Relaxed crystal structures

SrIn2GeO6 (Cmmm), relaxed in r2SCAN:
{"group": "Cmmm", "cell": {"a": 7.272, "b": 10.63, "c": 3.519}, "sites": [["Sr", "2a", 0, 0, 0], ["In", "4f", 0.25, 0.25, 0.5], ["Ge", "2b", 0.5, 0, 0], ["O", "4j", 0, 0.1627, 0.5], ["O", "8p", 0.1785, 0.3806, 0]]}

SrIn2GeO6 (I41/acd), relaxed in r2SCAN:
{"group": "I4_1/acd", "origin": 2, "cell": {"a": 12.938, "c": 12.878}, "sites": [["Sr", "16e", 0.1267, 0, 0.25], ["In", "8b", 0, 0.25, 0.125], ["In", "8a", 0, 0.25, 0.375], ["In", "16c", 0, 0, 0], ["Ge", "16e", 0.3754, 0, 0.25], ["O", "32g", -0.0398, 0.0488, 0.1551], ["O", "32g", 0.1551, -0.044, 0.0549], ["O", "32g", 0.0525, 0.1566, -0.006]]}

SrIn2GeO6 (Cmc21), relaxed in r2SCAN:
{"group": "Cmc2_1", "cell": {"a": 8.462, "b": 11.304, "c": 5.906}, "sites": [["Sr", "4a", 0, 0.1159, 0.29], ["In", "8b", 0.2977, 0.0887, 0.7454], ["Ge", "4a", 0.5, 0.1872, 0.2967], ["O", "8b", 0.1783, 0.0122, 0.008], ["O", "4a", 0.5, 0.0343, 0.2403], ["O", "4a", 0.5, 0.1888, 0.6045], ["O", "8b", 0.3331, 0.2522, 0.1758]]}

SrIn2GeO6 (Ibca), relaxed in r2SCAN:
{"group": "Ibca", "cell": {"a": 13.248, "b": 12.772, "c": 12.674}, "sites": [["Sr", "8c", 0.1292, 0, 0.25], ["Sr", "8d", 0.25, 0.1267, 0], ["In", "8e", 0, 0.25, 0.1239], ["In", "8c", 0.3793, 0, 0.25], ["Ge", "8d", 0.25, 0.3764, 0], ["Ge", "8e", 0, 0.25, 0.3708], ["In", "8a", 0, 0, 0], ["In", "8b", 0.25, 0.25, 0.25], ["O", "16f", -0.0196, 0.0738, 0.1479], ["O", "16f", 0.1554, -0.0403, 0.0506], ["O", "16f", 0.0496, 0.1611, -0.0353], ["O", "16f", 0.1928, 0.292, 0.0935], ["O", "16f", 0.2765, 0.1016, 0.1903], ["O", "16f", 0.0892, 0.2064, 0.2765]]}

SrIn2GeO6 (Fdd2), relaxed in r2SCAN:
{"group": "Fdd2", "cell": {"a": 12.949, "b": 18.328, "c": 18.264}, "sites": [["Sr", "16b", 0.6225, 0.8134, 0.9375], ["Sr", "8a", 0, 0, 0.8775], ["Sr", "8a", 0, 0, 0.3801], ["In", "16b", 0.1051, 0.931, 0.0709], ["In", "16b", 0.1274, 0.0621, 0.1923], ["In", "16b", 0.8698, 0.8812, 0], ["In", "16b", 0.8797, 0.1307, 0.2529], ["Ge", "16b", 0.6277, 0.6855, 0.8152], ["Ge", "16b", 0.2479, -0.0013, 0.8712], ["O", "16b", 0.029, 0.8971, 0.9701], ["O", "16b", 0.5318, 0.1181, 0.2996], ["O", "16b", 0.22, 0.1694, 0.746], ["O", "16b", 0.7159, 0.3461, 0.0279], ["O", "16b", 0.9279, 0.9484, 0.0872], ["O", "16b", 0.427, 0.0678, 0.1556], ["O", "16b", 0.3313, 0.0459, 0.6792], ["O", "16b", 0.8265, 0.4762, 0.0608], ["O", "16b", 0.8331, 0.98, 0.9444], ["O", "16b", 0.3351, 0.0244, 0.2976], ["O", "16b", 0.4243, 0.1723, 0.6437], ["O", "16b", 0.9131, 0.3185, 0.1008]]}

Sr2YIn3Ge2O12 (I41/acd), no spin, relaxed in r2SCAN:
{"group": "I4_1/acd", "origin": 2, "cell": {"a": 12.898, "c": 13.074}, "sites": [["Sr", "16e", 0.1294, 0, 0.25], ["Y", "8b", 0, 0.25, 0.125], ["In", "8a", 0, 0.25, 0.375], ["In", "16c", 0, 0, 0], ["Ge", "16e", 0.3785, 0, 0.25], ["O", "32g", -0.0374, 0.0538, 0.1568], ["O", "32g", 0.1558, -0.0461, 0.0548], ["O", "32g", 0.0535, 0.1527, -0.012]]}

SrIn2GeO6 (Iba2), relaxed in r2SCAN:
{"group": "Iba2", "cell": {"a": 12.878, "b": 12.968, "c": 12.974}, "sites": [["Sr", "4a", 0, 0, 0], ["Sr", "4b", 0, 0.5, 0.2489], ["Sr", "8c", 0.2485, 0.1242, 0.126], ["In", "8c", 0.0047, 0.2491, 0.6286], ["In", "8c", 0.1251, 0.2463, 0.3733], ["In", "8c", 0.1247, 0.2694, 0.8952], ["In", "8c", 0.2488, 0.0067, 0.8735], ["Ge", "4a", 0, 0, 0.2499], ["Ge", "4b", 0, 0.5, 0.5022], ["Ge", "8c", 0.2482, 0.3764, 0.1219], ["O", "8c", 0.0041, 0.3028, 0.2843], ["O", "8c", 0.0077, 0.1987, 0.4711], ["O", "8c", 0.0533, 0.0957, 0.1682], ["O", "8c", 0.0557, 0.4058, 0.5826], ["O", "8c", 0.0947, 0.0452, 0.835], ["O", "8c", 0.0948, 0.4506, 0.9167], ["O", "8c", 0.1504, 0.2937, 0.0722], ["O", "8c", 0.16, 0.2116, 0.6661], ["O", "8c", 0.1935, 0.4548, 0.219], ["O", "8c", 0.1976, 0.0404, 0.529], ["O", "8c", 0.2444, 0.1516, 0.3242], ["O", "8c", 0.2445, 0.3383, 0.4285]]}

SrIn2GeO6 (P21/c), relaxed in r2SCAN:
{"group": "P2_1/n", "cell": {"a": 10.671, "b": 9.414, "c": 5.814, "beta": 104.2}, "sites": [["Sr", "4e", 0.007, 0.319, 0.2504], ["In", "4e", 0.0046, 0.9091, 0.2569], ["Ge", "4e", 0.2887, 0.1055, 0.2139], ["In", "4e", 0.2813, 0.9071, 0.7169], ["O", "4e", 0.1167, 0.0889, 0.1231], ["O", "4e", 0.0881, 0.9077, 0.6369], ["O", "4e", 0.3454, 0.2745, 0.3165], ["O", "4e", 0.3752, 0.7313, 0.8502], ["O", "4e", 0.3642, 0.0474, 0.9935], ["O", "4e", 0.3584, 0.9938, 0.4564]]}

SrIn2GeO6 (P-1), relaxed in r2SCAN:
{"group": "P-1", "cell": {"a": 6.99, "b": 8.799, "c": 9.467, "alpha": 90.14, "beta": 95.77, "gamma": 106.36}, "sites": [["Sr", "2i", 0.1317, 0.3426, 0.4267], ["Sr", "2i", 0.1891, 0.9836, 0.3151], ["In", "2i", 0.1002, 0.8523, 0.9692], ["In", "2i", 0.1332, 0.4879, 0.8623], ["In", "2i", 0.3592, 0.6685, 0.1893], ["In", "2i", 0.3978, 0.3177, 0.0854], ["Ge", "2i", 0.2797, 0.0059, 0.6652], ["Ge", "2i", 0.3697, 0.6818, 0.5731], ["O", "2i", 0.0799, 0.735, 0.1713], ["O", "2i", 0.0833, 0.8833, 0.7496], ["O", "2i", 0.1397, 0.4253, 0.1077], ["O", "2i", 0.1615, 0.5485, 0.6402], ["O", "2i", 0.1759, 0.1281, 0.5616], ["O", "2i", 0.1879, 0.0939, 0.0499], ["O", "2i", 0.3091, 0.8623, 0.5363], ["O", "2i", 0.316, 0.7144, 0.9533], ["O", "2i", 0.3799, 0.6011, 0.4068], ["O", "2i", 0.4112, 0.2728, 0.3108], ["O", "2i", 0.4102, 0.4234, 0.8739], ["O", "2i", 0.495, 0.9153, 0.2326]]}
